Relaxed structures: BaSrZnAs2

One point defect at a time was put into BaSrZnAs2: As vacancy (6-fold site); As vacancy (8-fold site); Sr-on-Ba antisite. The perfect cell has 30 atoms. Its lattice was held, and the atoms relaxed.

A neutral As vacancy (6-fold site) in BaSrZnAs2 (Cmc21), 30-atom cell, relaxed in r2SCAN:
29
Lattice="4.4239 0 -7.6063 -6.6359 8.5784 0 6.6359 8.5784 0" pbc="T T T"
As 4.442 7.543 -7.47
As 0.007 7.459 -7.423
As 8.82 7.54 -7.445
As 2.166 11.265 -7.005
As 4.461 2.682 -6.899
Zn 4.447 10.246 -6.399
Zn 0.009 10.128 -6.329
Zn 8.847 10.187 -6.337
Sr -2.201 8.082 -5.209
Sr 2.239 8.095 -5.208
Sr 6.607 8.079 -5.207
Ba 0 3.488 -4.066
Ba 2.208 12.136 -3.966
Ba 4.422 3.511 -3.803
As 2.194 0.971 -3.617
As 0.028 9.576 -3.597
As 4.413 9.6 -3.564
As -2.187 5.824 -3.175
As 2.202 5.819 -3.207
As -0.017 14.421 -3.149
Zn 0.057 7.056 -2.561
Zn 2.201 15.584 -2.551
Zn 4.373 7.082 -2.518
Sr -2.224 9.018 -1.421
Sr 6.649 9.075 -1.393
Sr 2.21 9.226 -1.274
Ba 2.188 5.04 -0.097
Ba -2.108 5.053 -0.077
Ba -0.093 13.664 -0.069

A neutral As vacancy (6-fold site) in BaSrZnAs2 (Cmc21), 30-atom cell, relaxed in PBEsol:
29
Lattice="4.3775 0 -7.5163 -6.5662 8.4498 0 6.5662 8.4498 0" pbc="T T T"
As 4.397 7.422 -7.377
As 8.725 7.42 -7.354
As 0.007 7.354 -7.331
As 2.161 11.108 -6.92
As 4.4 2.655 -6.816
Zn 0.011 9.964 -6.263
Zn 8.738 10.022 -6.261
Zn 4.405 10.066 -6.302
Sr 6.541 7.942 -5.144
Sr -2.181 7.96 -5.148
Sr 2.213 7.962 -5.146
Ba 0.001 3.453 -4.029
Ba 2.183 11.966 -3.923
Ba 4.379 3.469 -3.765
As 2.168 0.97 -3.574
As 0.03 9.444 -3.557
As 4.368 9.469 -3.533
As 2.179 5.716 -3.167
As -2.163 5.727 -3.137
As -0.018 14.193 -3.102
Zn 0.056 6.953 -2.527
Zn 4.327 6.974 -2.485
Zn 2.18 15.359 -2.518
Sr -2.196 8.896 -1.408
Sr 6.575 8.951 -1.38
Sr 2.187 9.105 -1.26
Ba 2.167 4.95 -0.102
Ba -2.098 4.97 -0.083
Ba -0.081 13.454 -0.064

A neutral As vacancy (8-fold site) in BaSrZnAs2 (Cmc21), 30-atom cell, spin-polarized, relaxed in r2SCAN:
29
Lattice="4.4239 0 -7.6063 -6.6359 8.5784 0 6.6359 8.5784 0" pbc="T T T"
Ba 6.633 5.055 -7.593
As 4.342 7.581 -7.406
As 8.919 7.582 -7.441
As 4.411 2.752 -6.985
As 2.218 11.336 -6.933
As 6.639 11.324 -6.94
Zn 0.006 9.965 -6.474
Zn 4.404 10.125 -6.381
Zn 8.868 10.121 -6.412
Sr 6.622 8.107 -5.233
Sr -2.174 8.162 -5.195
Sr 2.197 8.161 -5.132
Ba 4.403 3.535 -3.855
Ba 0.031 3.51 -3.802
Ba 2.201 12.103 -3.826
As 2.219 0.969 -3.665
As 4.443 9.589 -3.593
As -0.025 9.617 -3.512
As -2.165 5.844 -3.24
As -0.027 14.425 -3.212
As 2.196 5.884 -3.116
Zn 2.229 15.568 -2.708
Zn -0.022 7.112 -2.566
Zn 4.433 7.085 -2.584
Sr 6.748 9.017 -1.397
Sr -2.319 9.052 -1.367
Sr 2.208 9.067 -1.376
Ba -2.191 5.003 -0.113
Ba -0.028 13.555 -0.093

A neutral As vacancy (8-fold site) in BaSrZnAs2 (Cmc21), 30-atom cell, spin-polarized, relaxed in PBEsol:
29
Lattice="4.3775 0 -7.5163 -6.5662 8.4498 0 6.5662 8.4498 0" pbc="T T T"
As 8.817 7.454 -7.353
As 4.304 7.458 -7.329
As 4.388 2.701 -6.892
As 2.178 11.163 -6.847
As 6.57 11.156 -6.846
Zn 0.007 9.88 -6.327
Zn 4.356 9.97 -6.289
Zn 8.777 9.957 -6.327
Sr -2.146 8.01 -5.152
Sr 6.545 7.975 -5.185
Sr 2.177 8.015 -5.087
Ba 0.023 3.464 -3.759
Ba 4.363 3.494 -3.81
Ba 2.18 11.932 -3.779
As 2.198 0.961 -3.626
As 4.392 9.455 -3.554
As -0.023 9.489 -3.505
As -2.157 5.758 -3.163
As 2.172 5.779 -3.085
As -0.015 14.216 -3.147
Zn 2.202 15.359 -2.753
Zn -0.016 6.995 -2.524
Zn 4.378 6.974 -2.543
Sr -2.279 8.925 -1.365
Sr 2.185 8.946 -1.371
Sr 6.658 8.888 -1.395
Ba -2.163 4.903 -0.084
Ba -0.03 13.332 -0.082
Ba 2.189 4.981 -0.004

A neutral Sr-on-Ba antisite in BaSrZnAs2 (Cmc21), 30-atom cell, relaxed in r2SCAN:
30
Lattice="4.4239 0 -7.6063 -6.6359 8.5784 0 6.6359 8.5784 0" pbc="T T T"
As 0.007 7.578 -7.461
As 8.837 7.575 -7.455
As 4.427 7.583 -7.449
As 4.425 2.723 -6.953
As 2.21 11.31 -6.973
As 6.636 11.321 -6.882
Zn 0.006 10.102 -6.375
Zn 4.418 10.109 -6.346
Zn 8.848 10.112 -6.337
Sr -2.212 8.082 -5.224
Sr 2.218 8.075 -5.219
Sr 6.631 8.082 -5.216
Sr -0.001 3.5 -3.868
Ba 2.22 12.121 -3.868
Ba 4.417 3.533 -3.84
As 0.006 9.58 -3.653
As 2.2 1.026 -3.65
As 4.43 9.613 -3.642
As -2.17 5.814 -3.184
As 2.173 5.809 -3.188
As -0.002 14.428 -3.146
Zn 0.009 7.042 -2.588
Zn 2.214 15.621 -2.556
Zn 4.412 7.046 -2.546
Sr -2.202 9.077 -1.424
Sr 2.205 9.116 -1.398
Sr 6.633 9.085 -1.423
Ba 2.198 5.044 -0.062
Ba -2.205 5.039 -0.044
Ba 0.006 13.627 -0.019

A neutral Sr-on-Ba antisite in BaSrZnAs2 (Cmc21), 30-atom cell, relaxed in PBEsol:
30
Lattice="4.3775 0 -7.5163 -6.5662 8.4498 0 6.5662 8.4498 0" pbc="T T T"
As 0.006 7.455 -7.37
As 4.38 7.46 -7.361
As 8.745 7.453 -7.365
As 4.379 2.698 -6.875
As 2.187 11.156 -6.89
As 6.567 11.164 -6.796
Zn 0.005 9.95 -6.296
Zn 4.37 9.956 -6.271
Zn 8.758 9.955 -6.267
Sr 2.193 7.947 -5.158
Sr -2.187 7.95 -5.162
Sr 6.561 7.954 -5.155
Sr -0.001 3.46 -3.816
Ba 4.369 3.49 -3.804
Ba 2.198 11.949 -3.828
As 2.18 1.016 -3.605
As 0.005 9.449 -3.608
As 4.381 9.474 -3.597
As -2.15 5.716 -3.14
As 2.152 5.711 -3.147
As -0.003 14.196 -3.109
Zn 0.009 6.942 -2.545
Zn 4.364 6.943 -2.519
Zn 2.193 15.388 -2.528
Sr -2.181 8.95 -1.408
Sr 2.182 8.989 -1.382
Sr 6.565 8.951 -1.407
Ba 2.177 4.96 -0.066
Ba -2.184 4.953 -0.046
Ba 0.007 13.411 -0.027
